Relaxed surfaces of GeTe (R3m)

Miller indices refer to the conventional cell with roughly a = 4.2 Å, c = 11.0 Å. A slab's termination, or an adsorbate's site, needn't be the most stable one. Unless it was free, the lattice is the bulk crystal's, which may come from another functional.

A (01-12) slab (5 Ge and 5 Te atoms), relaxed in r2SCAN with the first 2 atoms held:
10
Lattice="4.1871 0 0 0 4.4082 0 0 0 26.6096" pbc="T T F"
Ge 0 2.621 13.195
Te 2.094 0.753 13.415
Te 2.094 0.758 7.406
Ge 0 2.55 7.518
Ge 2.094 0.428 10.281
Te 0 2.948 10.291
Te 0 3.039 16.385
Ge 2.094 0.509 16.54
Ge 0 2.685 19.14
Te 2.094 0.873 19.344

A (11-20) slab (14 Ge and 14 Te atoms), relaxed in r2SCAN:
28
Lattice="7.2523 0 0 -2.4174 7.3725 0 0 0 28.9149" pbc="T T F"
Te 2.597 6.089 7.221
Ge 4.751 4.525 7.503
Te 3.583 2.434 9.105
Te -1.121 6.216 9.215
Ge 5.777 0.723 9.259
Ge 1.297 4.795 9.255
Ge 2.378 1.218 11.334
Te 0.01 2.558 11.292
Ge 4.894 4.786 11.252
Te 2.485 6.323 11.275
Ge 6.091 1.2 13.406
Te 3.698 2.667 13.414
Te -1.23 6.244 13.424
Ge 1.064 4.739 13.503
Ge 4.69 4.739 15.411
Ge 2.464 1.2 15.509
Te 0.072 2.667 15.501
Te 2.396 6.244 15.491
Ge 6.004 1.218 17.581
Te 3.636 2.558 17.622
Te -1.141 6.323 17.64
Ge 1.268 4.786 17.663
Ge 2.151 0.723 19.656
Ge 4.923 4.795 19.66
Te 2.506 6.216 19.7
Te -0.043 2.434 19.81
Ge 1.125 4.525 21.412
Te -1.029 6.089 21.694

A (01-15) slab (8 Ge and 8 Te atoms), relaxed in r2SCAN with the first 6 atoms held:
16
Lattice="4.1871 0 0 2.0936 7.0791 0 0 0 28.0785" pbc="T T F"
Ge 2.094 0.043 11.507
Te 4.187 2.244 12.795
Ge 2.094 4.027 13.396
Te 4.187 6.228 14.683
Ge 4.187 0.931 15.284
Te 2.094 3.132 16.571
Te 4.187 4.365 7.288
Ge 2.094 5.978 8.059
Te 2.09 1.347 9.042
Ge 4.185 3.035 9.722
Te 2.093 5.351 10.834
Ge 4.189 4.892 17.313
Te 4.187 0.059 18.323
Ge 2.094 1.83 18.987
Te 4.189 4.087 20.251
Ge 2.095 5.812 20.785

A (0001) slab (4 Ge and 4 Te atoms), relaxed in r2SCAN with the first 4 atoms held:
8
Lattice="4.1871 0 0 -2.0936 3.6262 0 0 0 26.7599" pbc="T T F"
Te 0 2.417 10.816
Ge 0 0 12.257
Te 2.094 1.209 14.503
Ge 0 2.417 15.944
Te 0 0 7.081
Ge 2.094 1.209 8.481
Te 0 0 18.282
Ge 2.094 1.209 19.72
